Relaxed structures: amorphous Ta0.7La0.3O1.34N0.57 on 4H-SiC

The learned potential PET-MAD made the insulator by melting and quenching. DFT then relaxed each cell, the stacks only partly.

A periodic stack with two interfaces, and hydrogen caps where the channel is cut (C120H24La9N20O48Si120Ta21), relaxed in r2SCAN:
362
Lattice="9.2284 5.328 0 -9.2284 5.328 0 0 0 44.9864" pbc="T T T"
Si -4.59 2.669 0.032
Si -6.089 5.336 0.017
Si 6.187 5.309 0.022
Si -4.574 8.009 0.007
Si -3.061 5.324 0.077
Si -1.493 8.014 0.134
C 1.532 4.431 0.534
C -3.053 1.767 0.593
C 0.022 1.777 0.594
C -7.648 4.448 0.587
C 4.628 4.449 0.612
C -6.119 7.117 0.604
C -3.053 7.11 0.643
C 0.031 7.109 0.643
C 3.099 7.105 0.615
C -4.588 4.437 0.672
C -1.527 4.453 0.651
C -1.515 9.779 0.686
Si 0.008 1.778 2.492
Si 3.079 1.781 2.506
Si -7.681 4.441 2.498
Si -4.612 4.437 2.539
Si -1.533 4.441 2.526
Si 1.533 4.434 2.472
Si 4.614 4.441 2.51
Si 7.695 4.446 2.544
Si -3.076 7.104 2.535
Si 0.01 7.102 2.525
Si 3.079 7.103 2.504
Si 6.156 7.098 2.506
C -1.538 0.888 3.142
C 1.538 0.888 3.142
C -6.152 3.552 3.142
C -3.076 3.552 3.142
C 0 3.552 3.142
C 3.076 3.552 3.142
C 6.152 3.552 3.142
C -4.614 6.216 3.142
C -1.538 6.216 3.142
C 1.538 6.216 3.142
C 4.614 6.216 3.142
C 0 8.88 3.142
Si -1.538 0.888 5.036
Si 1.538 0.888 5.036
Si -6.152 3.552 5.036
Si -3.076 3.552 5.036
Si 0 3.552 5.036
Si 3.076 3.552 5.036
Si 6.152 3.552 5.036
Si -4.614 6.216 5.036
Si -1.538 6.216 5.036
Si 1.538 6.216 5.036
Si 4.614 6.216 5.036
Si 0 8.88 5.036
C -3.076 1.776 5.666
C 0 1.776 5.666
C 3.076 1.776 5.666
C -7.69 4.44 5.666
C -4.614 4.44 5.666
C -1.538 4.44 5.666
C 1.538 4.44 5.666
C 4.614 4.44 5.666
C 7.69 4.44 5.666
C -3.076 7.104 5.666
C 0 7.104 5.666
C 3.076 7.104 5.666
Si -3.076 1.776 7.554
Si 0 1.776 7.554
Si 3.076 1.776 7.554
Si -7.69 4.44 7.554
Si -4.614 4.44 7.554
Si -1.538 4.44 7.554
Si 1.538 4.44 7.554
Si 4.614 4.44 7.554
Si 7.69 4.44 7.554
Si -3.076 7.104 7.554
Si 0 7.104 7.554
Si 3.076 7.104 7.554
C 0 0 8.178
C -4.614 2.664 8.178
C -1.538 2.664 8.178
C 1.538 2.664 8.178
C 4.614 2.664 8.178
C -6.152 5.328 8.178
C -3.076 5.328 8.178
C 0 5.328 8.178
C 3.076 5.328 8.178
C 6.152 5.328 8.178
C -1.538 7.992 8.178
C 1.538 7.992 8.178
Si 0 0 10.071
Si -4.614 2.664 10.071
Si -1.538 2.664 10.071
Si 1.538 2.664 10.071
Si 4.614 2.664 10.071
Si -6.152 5.328 10.071
Si -3.076 5.328 10.071
Si 0 5.328 10.071
Si 3.076 5.328 10.071
Si 6.152 5.328 10.071
Si -1.538 7.992 10.071
Si 1.538 7.992 10.071
C -3.076 1.776 10.702
C 0 1.776 10.702
C 3.076 1.776 10.702
C -7.69 4.44 10.702
C -4.614 4.44 10.702
C -1.538 4.44 10.702
C 1.538 4.44 10.702
C 4.614 4.44 10.702
C 7.69 4.44 10.702
C -3.076 7.104 10.702
C 0 7.104 10.702
C 3.076 7.104 10.702
H -3.076 1.776 11.772
H 0 1.776 11.772
H 3.076 1.776 11.772
H -7.69 4.44 11.772
H -4.614 4.44 11.772
H -1.538 4.44 11.772
H 1.538 4.44 11.772
H 4.614 4.44 11.772
H 7.69 4.44 11.772
H -3.076 7.104 11.772
H 0 7.104 11.772
H 3.076 7.104 11.772
H -3.076 1.776 15.632
H 0 1.776 15.632
H 3.076 1.776 15.632
H -7.69 4.44 15.632
H -4.614 4.44 15.632
H -1.538 4.44 15.632
H 1.538 4.44 15.632
H 4.614 4.44 15.632
H 7.69 4.44 15.632
H -3.076 7.104 15.632
H 0 7.104 15.632
H 3.076 7.104 15.632
C -3.076 1.776 16.702
C 0 1.776 16.702
C 3.076 1.776 16.702
C -7.69 4.44 16.702
C -4.614 4.44 16.702
C -1.538 4.44 16.702
C 1.538 4.44 16.702
C 4.614 4.44 16.702
C 7.69 4.44 16.702
C -3.076 7.104 16.702
C 0 7.104 16.702
C 3.076 7.104 16.702
Si 0 0 17.333
Si -4.614 2.664 17.333
Si -1.538 2.664 17.333
Si 1.538 2.664 17.333
Si 4.614 2.664 17.333
Si -6.152 5.328 17.333
Si -3.076 5.328 17.333
Si 0 5.328 17.333
Si 3.076 5.328 17.333
Si 6.152 5.328 17.333
Si -1.538 7.992 17.333
Si 1.538 7.992 17.333
C 0 0 19.227
C -4.614 2.664 19.227
C -1.538 2.664 19.227
C 1.538 2.664 19.227
C 4.614 2.664 19.227
C -6.152 5.328 19.227
C -3.076 5.328 19.227
C 0 5.328 19.227
C 3.076 5.328 19.227
C 6.152 5.328 19.227
C -1.538 7.992 19.227
C 1.538 7.992 19.227
Si -3.076 1.776 19.85
Si 0 1.776 19.85
Si 3.076 1.776 19.85
Si -7.69 4.44 19.85
Si -4.614 4.44 19.85
Si -1.538 4.44 19.85
Si 1.538 4.44 19.85
Si 4.614 4.44 19.85
Si 7.69 4.44 19.85
Si -3.076 7.104 19.85
Si 0 7.104 19.85
Si 3.076 7.104 19.85
C -3.076 1.776 21.738
C 0 1.776 21.738
C 3.076 1.776 21.738
C -7.69 4.44 21.738
C -4.614 4.44 21.738
C -1.538 4.44 21.738
C 1.538 4.44 21.738
C 4.614 4.44 21.738
C 7.69 4.44 21.738
C -3.076 7.104 21.738
C 0 7.104 21.738
C 3.076 7.104 21.738
Si -1.538 0.888 22.369
Si 1.538 0.888 22.369
Si -6.152 3.552 22.369
Si -3.076 3.552 22.369
Si 0 3.552 22.369
Si 3.076 3.552 22.369
Si 6.152 3.552 22.369
Si -4.614 6.216 22.369
Si -1.538 6.216 22.369
Si 1.538 6.216 22.369
Si 4.614 6.216 22.369
Si 0 8.88 22.369
C -1.538 0.888 24.262
C 1.538 0.888 24.262
C -6.152 3.552 24.262
C -3.076 3.552 24.262
C 0 3.552 24.262
C 3.076 3.552 24.262
C 6.152 3.552 24.262
C -4.614 6.216 24.262
C -1.538 6.216 24.262
C 1.538 6.216 24.262
C 4.614 6.216 24.262
C 0 8.88 24.262
Si -3.08 1.778 24.901
Si 0.001 1.773 24.887
Si -4.619 4.444 24.912
Si -1.536 4.436 24.89
Si 1.537 4.434 24.873
Si 4.61 4.435 24.895
Si -6.154 7.099 24.921
Si -3.085 7.106 24.895
Si -0.006 7.1 24.879
Si 3.073 7.11 24.909
Si -1.541 9.765 24.87
Si 1.532 9.767 24.891
C 7.665 4.429 26.748
C -0.012 1.77 26.779
C -4.636 4.449 26.805
C -1.537 4.423 26.778
C 1.529 4.431 26.752
C 4.588 4.434 26.775
C -6.183 7.084 26.83
C -3.102 7.105 26.762
C -0.03 7.093 26.771
C 3.048 7.117 26.824
C 6.138 7.103 26.8
C 1.496 9.756 26.782
Si 3.066 5.326 27.348
Si 6.117 5.313 27.339
Si -1.588 7.978 27.334
Si -1.548 2.655 27.401
Si 1.522 2.666 27.394
Si -6.197 5.302 27.424
Si -3.07 5.344 27.4
Si -0.004 5.315 27.359
Si 9.179 5.323 27.387
Si 1.485 7.989 27.413
Si -4.623 2.674 27.48
Si -4.635 7.975 27.537
O 6.217 5.181 28.987
O -2.919 5.344 28.994
O 2.918 5.265 29.006
O 0.148 5.39 29.03
O -1.52 8.04 29.029
O -1.406 2.569 29.055
O -4.583 2.726 29.078
O 4.588 2.657 29.097
O 1.374 2.805 29.077
O -6.399 5.096 29.087
O 1.259 8.063 29.076
N 9.085 5.35 29.153
Ta 1.839 4.404 30.242
Ta -0.312 1.643 30.34
Ta 7.273 4.334 30.265
Ta 1.471 9.744 30.346
Ta -0.264 6.942 30.376
La -4.173 4.42 30.525
O 1.169 0.704 31.267
O 0.336 3.335 31.302
N -0.224 8.698 31.263
N 1.079 5.873 31.414
N 7.568 6.04 31.399
O 2.709 8.849 31.44
O 3.178 3.926 31.473
N -1.643 6.211 31.539
O 6.056 3.74 31.551
O -5.273 5.928 32.049
N -2.356 3.379 32.208
Ta -0.867 4.599 32.244
N 4.585 6.467 32.289
Ta 6.358 6.89 32.738
Ta 4.389 4.454 32.851
La 2.415 7.228 32.962
La -1.979 7.977 33.319
O -4.469 8.018 33.648
O 6.151 5.013 33.783
Ta -5.172 6.137 33.806
O 3.018 4.963 34.049
N -0.598 4.832 34.156
O -6.482 4.59 34.283
N -3.567 5.288 34.278
O -0.401 9.822 34.498
O -2.708 2.228 34.689
Ta -2.199 4.128 35.087
O 2.893 1.823 35.365
Ta 1.225 9.567 35.352
La 1.287 3.929 35.578
O -2.368 8.109 35.706
N 1.239 7.72 35.815
La 7.048 5.36 35.875
O -0.765 3.211 36.374
N -2.617 5.121 36.792
N -8.011 5.343 36.906
Ta -2.68 6.973 37.13
Ta -6.293 6.549 37.173
Ta 0.852 7.12 37.642
O 5.559 5.075 37.69
N 1.395 5.31 37.66
O -4.546 7.434 37.71
N 1.731 2.369 38.01
O 8.062 4.964 38.051
N -1.02 6.973 38.111
O -5.677 4.965 38.248
Ta 0.24 0.917 38.513
La -1.014 4.343 38.539
La 3.513 4.307 38.738
O 1.799 8.089 39.041
Ta 6.516 5.687 39.3
N -1.361 1.834 39.37
Ta -6.605 4.395 39.754
O 4.776 5.963 39.949
N -8.174 5.483 40.029
O 3.291 3.217 40.745
O 6.966 4.523 40.743
O -0.192 5.24 40.68
N -2.907 4.283 41.033
O -5.512 5.71 40.964
O 3.432 8.538 41.068
O -2.392 7.124 41.277
La 1.983 6.447 41.815
Ta -1.653 5.481 41.862
La -0.435 1.497 41.954
Ta -4.503 4.272 42.112
Ta 3.267 2.003 42.168
Ta -2.81 8.778 42.313
N 1.702 2.408 43.13
N -4.448 8.031 43.195
O 3.089 5.359 43.32
O -0.22 5.478 43.313
O 1.549 7.911 43.334
O -4.532 2.848 43.374
O -1.501 2.81 43.361
O 6.273 5.074 43.357
O -3.102 5.297 43.392
O -5.798 5.427 43.356
O -0.062 10.566 43.369
O -1.532 8.089 43.459
Si 1.562 2.63 44.873
Si 3.09 5.335 44.94
Si -1.517 2.692 44.978
Si -0.025 5.349 44.956
Si 1.563 7.993 44.953
Si 0.018 10.638 44.979

A periodic stack with two interfaces, and hydrogen caps where the channel is cut (C120H24La9N20O48Si120Ta21), relaxed in r2SCAN:
362
Lattice="9.2284 5.328 0 -9.2284 5.328 0 0 0 43.4774" pbc="T T T"
Si -1.54 2.632 0.039
Si -3.055 5.309 0.006
Si 6.141 5.317 0.038
Si -1.573 7.985 0.009
Si -0.026 10.639 0.025
Si -0.002 5.307 0.058
Si 1.511 7.959 0.059
C 0.005 1.76 0.635
C -4.611 4.423 0.582
C -1.538 4.412 0.629
C 1.531 4.412 0.649
C 4.6 4.393 0.562
C -6.164 7.067 0.563
C -3.081 7.073 0.64
C -0.029 7.084 0.634
C 3.067 7.075 0.611
C 6.147 7.087 0.647
C 1.523 9.744 0.64
C -1.553 9.753 0.659
Si 0.005 1.773 2.515
Si -7.692 4.44 2.517
Si -4.615 4.441 2.493
Si -1.538 4.434 2.521
Si 1.539 4.43 2.52
Si 4.61 4.426 2.488
Si -6.155 7.096 2.479
Si -3.079 7.099 2.514
Si -0.008 7.102 2.523
Si 3.075 7.097 2.509
Si 6.153 7.101 2.522
Si -1.539 9.764 2.527
C -1.538 0.888 3.142
C 1.538 0.888 3.142
C -6.152 3.552 3.142
C -3.076 3.552 3.142
C 0 3.552 3.142
C 3.076 3.552 3.142
C 6.152 3.552 3.142
C -4.614 6.216 3.142
C -1.538 6.216 3.142
C 1.538 6.216 3.142
C 4.614 6.216 3.142
C 0 8.88 3.142
Si -1.538 0.888 5.036
Si 1.538 0.888 5.036
Si -6.152 3.552 5.036
Si -3.076 3.552 5.036
Si 0 3.552 5.036
Si 3.076 3.552 5.036
Si 6.152 3.552 5.036
Si -4.614 6.216 5.036
Si -1.538 6.216 5.036
Si 1.538 6.216 5.036
Si 4.614 6.216 5.036
Si 0 8.88 5.036
C -3.076 1.776 5.666
C 0 1.776 5.666
C 3.076 1.776 5.666
C -7.69 4.44 5.666
C -4.614 4.44 5.666
C -1.538 4.44 5.666
C 1.538 4.44 5.666
C 4.614 4.44 5.666
C 7.69 4.44 5.666
C -3.076 7.104 5.666
C 0 7.104 5.666
C 3.076 7.104 5.666
Si -3.076 1.776 7.554
Si 0 1.776 7.554
Si 3.076 1.776 7.554
Si -7.69 4.44 7.554
Si -4.614 4.44 7.554
Si -1.538 4.44 7.554
Si 1.538 4.44 7.554
Si 4.614 4.44 7.554
Si 7.69 4.44 7.554
Si -3.076 7.104 7.554
Si 0 7.104 7.554
Si 3.076 7.104 7.554
C 0 0 8.178
C -4.614 2.664 8.178
C -1.538 2.664 8.178
C 1.538 2.664 8.178
C 4.614 2.664 8.178
C -6.152 5.328 8.178
C -3.076 5.328 8.178
C 0 5.328 8.178
C 3.076 5.328 8.178
C 6.152 5.328 8.178
C -1.538 7.992 8.178
C 1.538 7.992 8.178
Si 0 0 10.071
Si -4.614 2.664 10.071
Si -1.538 2.664 10.071
Si 1.538 2.664 10.071
Si 4.614 2.664 10.071
Si -6.152 5.328 10.071
Si -3.076 5.328 10.071
Si 0 5.328 10.071
Si 3.076 5.328 10.071
Si 6.152 5.328 10.071
Si -1.538 7.992 10.071
Si 1.538 7.992 10.071
C -3.076 1.776 10.702
C 0 1.776 10.702
C 3.076 1.776 10.702
C -7.69 4.44 10.702
C -4.614 4.44 10.702
C -1.538 4.44 10.702
C 1.538 4.44 10.702
C 4.614 4.44 10.702
C 7.69 4.44 10.702
C -3.076 7.104 10.702
C 0 7.104 10.702
C 3.076 7.104 10.702
H -3.076 1.776 11.772
H 0 1.776 11.772
H 3.076 1.776 11.772
H -7.69 4.44 11.772
H -4.614 4.44 11.772
H -1.538 4.44 11.772
H 1.538 4.44 11.772
H 4.614 4.44 11.772
H 7.69 4.44 11.772
H -3.076 7.104 11.772
H 0 7.104 11.772
H 3.076 7.104 11.772
H -3.076 1.776 15.632
H 0 1.776 15.632
H 3.076 1.776 15.632
H -7.69 4.44 15.632
H -4.614 4.44 15.632
H -1.538 4.44 15.632
H 1.538 4.44 15.632
H 4.614 4.44 15.632
H 7.69 4.44 15.632
H -3.076 7.104 15.632
H 0 7.104 15.632
H 3.076 7.104 15.632
C -3.076 1.776 16.702
C 0 1.776 16.702
C 3.076 1.776 16.702
C -7.69 4.44 16.702
C -4.614 4.44 16.702
C -1.538 4.44 16.702
C 1.538 4.44 16.702
C 4.614 4.44 16.702
C 7.69 4.44 16.702
C -3.076 7.104 16.702
C 0 7.104 16.702
C 3.076 7.104 16.702
Si 0 0 17.333
Si -4.614 2.664 17.333
Si -1.538 2.664 17.333
Si 1.538 2.664 17.333
Si 4.614 2.664 17.333
Si -6.152 5.328 17.333
Si -3.076 5.328 17.333
Si 0 5.328 17.333
Si 3.076 5.328 17.333
Si 6.152 5.328 17.333
Si -1.538 7.992 17.333
Si 1.538 7.992 17.333
C 0 0 19.227
C -4.614 2.664 19.227
C -1.538 2.664 19.227
C 1.538 2.664 19.227
C 4.614 2.664 19.227
C -6.152 5.328 19.227
C -3.076 5.328 19.227
C 0 5.328 19.227
C 3.076 5.328 19.227
C 6.152 5.328 19.227
C -1.538 7.992 19.227
C 1.538 7.992 19.227
Si -3.076 1.776 19.85
Si 0 1.776 19.85
Si 3.076 1.776 19.85
Si -7.69 4.44 19.85
Si -4.614 4.44 19.85
Si -1.538 4.44 19.85
Si 1.538 4.44 19.85
Si 4.614 4.44 19.85
Si 7.69 4.44 19.85
Si -3.076 7.104 19.85
Si 0 7.104 19.85
Si 3.076 7.104 19.85
C -3.076 1.776 21.738
C 0 1.776 21.738
C 3.076 1.776 21.738
C -7.69 4.44 21.738
C -4.614 4.44 21.738
C -1.538 4.44 21.738
C 1.538 4.44 21.738
C 4.614 4.44 21.738
C 7.69 4.44 21.738
C -3.076 7.104 21.738
C 0 7.104 21.738
C 3.076 7.104 21.738
Si -1.538 0.888 22.369
Si 1.538 0.888 22.369
Si -6.152 3.552 22.369
Si -3.076 3.552 22.369
Si 0 3.552 22.369
Si 3.076 3.552 22.369
Si 6.152 3.552 22.369
Si -4.614 6.216 22.369
Si -1.538 6.216 22.369
Si 1.538 6.216 22.369
Si 4.614 6.216 22.369
Si 0 8.88 22.369
C -1.538 0.888 24.262
C 1.538 0.888 24.262
C -6.152 3.552 24.262
C -3.076 3.552 24.262
C 0 3.552 24.262
C 3.076 3.552 24.262
C 6.152 3.552 24.262
C -4.614 6.216 24.262
C -1.538 6.216 24.262
C 1.538 6.216 24.262
C 4.614 6.216 24.262
C 0 8.88 24.262
Si 7.69 4.448 24.85
Si -3.068 1.782 24.912
Si -0.001 1.782 24.905
Si 3.074 1.78 24.885
Si -7.686 4.442 24.895
Si -4.606 4.439 24.906
Si -1.536 4.432 24.915
Si 1.529 4.44 24.887
Si 4.612 4.443 24.881
Si -3.088 7.104 24.88
Si 0.016 7.105 24.887
Si 3.083 7.115 24.897
C 4.617 4.459 26.738
C 7.689 4.459 26.748
C -3.031 1.791 26.797
C 0.002 1.798 26.792
C 3.08 1.793 26.753
C -7.689 4.463 26.763
C -4.591 4.465 26.794
C -1.522 4.459 26.805
C 1.528 4.466 26.762
C 3.097 7.135 26.769
C -3.091 7.121 26.855
C 0.041 7.126 26.877
Si -1.528 8.019 27.086
Si 3.086 5.36 27.312
Si 0.002 0.019 27.399
Si -4.566 2.665 27.421
Si 1.544 2.682 27.353
Si 6.136 5.34 27.403
Si -6.153 5.355 27.365
Si -1.506 2.691 27.524
Si 4.559 2.723 27.457
Si -3.048 5.317 27.463
Si 0.006 5.323 27.482
Si 1.621 8.062 27.506
O 3.023 5.299 28.941
O 1.599 2.75 29.004
O -6.18 5.337 29.004
O 6.154 5.278 28.997
O 9.1 5.35 28.992
N -4.501 2.714 29.125
N 4.344 2.824 29.149
O -2.913 5.376 29.116
O -0.057 5.353 29.134
N 1.827 8.2 29.209
N -1.464 2.909 29.26
Ta -5.809 3.625 30.056
Ta 2.937 3.775 30.066
Ta -1.541 4.478 30.361
La 1.126 0.755 30.641
La 6.285 6.627 30.711
La -3.683 7.104 30.94
La 0.71 7.114 30.998
O -1.543 6.463 31.051
O -5.201 5.324 31.333
O 2.223 5.336 31.299
O 1.774 2.805 31.534
O -2.95 3.787 31.482
O 4.092 3.718 31.658
O 0.593 9.351 31.836
N 6.595 4.242 31.942
N 3.513 8.159 31.891
O -0.854 0.93 32.043
N -0.401 4.563 32.32
Ta -4.552 4.071 32.743
Ta 1.472 4.333 32.731
Ta -0.909 9.888 32.877
Ta 5.174 4.072 33.222
O -0.65 7.724 33.505
O -2.969 5.561 33.553
Ta -1.106 5.866 33.679
O -4.275 7.649 33.817
N 1.568 6.086 33.928
O -3.762 2.876 34.121
O -5.578 5.028 34.123
O 4.406 5.56 34.08
N 2.309 3.585 34.381
O 0.248 10.423 34.355
O 6.818 4.331 34.468
La 1.687 8.559 34.715
Ta 2.767 5.266 35.168
O -0.844 5.17 35.33
Ta -4.237 6.26 35.301
La 1.415 1.553 35.438
Ta -3.954 2.69 35.98
O 6.37 6.412 36.129
O -2.795 7.38 36.124
O -3.867 4.633 36.203
O -5.617 6.918 36.248
N 3.481 7.411 36.249
Ta 6.544 3.954 36.296
O -7.516 4.923 36.612
N 4.77 4.347 36.924
O 1.941 5.25 36.916
O -0.16 2.377 37.024
N 0.74 7.709 37.055
N 8.035 4.755 37.234
Ta -1.624 1.416 37.642
La -0.381 5.032 37.654
O -2.884 2.928 37.78
Ta 0.616 9.398 37.871
Ta 2.393 7.053 38.001
Ta 4.596 4.613 38.783
O 4.21 6.487 38.918
N 2.349 8.728 39.068
O 1.373 5.953 39.313
O 2.994 3.884 39.375
O -1.483 6.201 39.353
N -1.681 1.012 39.541
N 6.011 3.48 39.537
O -4.138 5.819 39.525
O -8.086 5.957 39.523
O 0.12 3.492 39.591
O -0.268 9.08 39.632
La -4.146 3.427 39.961
La -6.032 6.965 40.032
Ta -2.759 6.783 40.494
Ta -0.195 1.796 40.63
Ta 7.382 4.374 40.681
Ta 1.403 4.612 40.726
Ta 1.489 9.518 40.779
N 1.438 2.724 41.666
N -6.329 5.091 41.677
O 2.867 5.216 41.827
N 9.145 5.326 41.751
O -2.892 5.353 41.826
O -4.539 7.645 41.776
N -1.719 8.082 41.761
O -1.454 2.574 41.871
O 0.093 5.301 41.881
O 6.226 5.319 41.882
O 4.659 7.894 41.86
O 1.399 8.001 41.89
Si 1.532 2.646 43.418
Si -6.17 5.272 43.404
Si -4.607 7.907 43.395
Si 3.053 5.293 43.471
Si 4.615 7.957 43.469
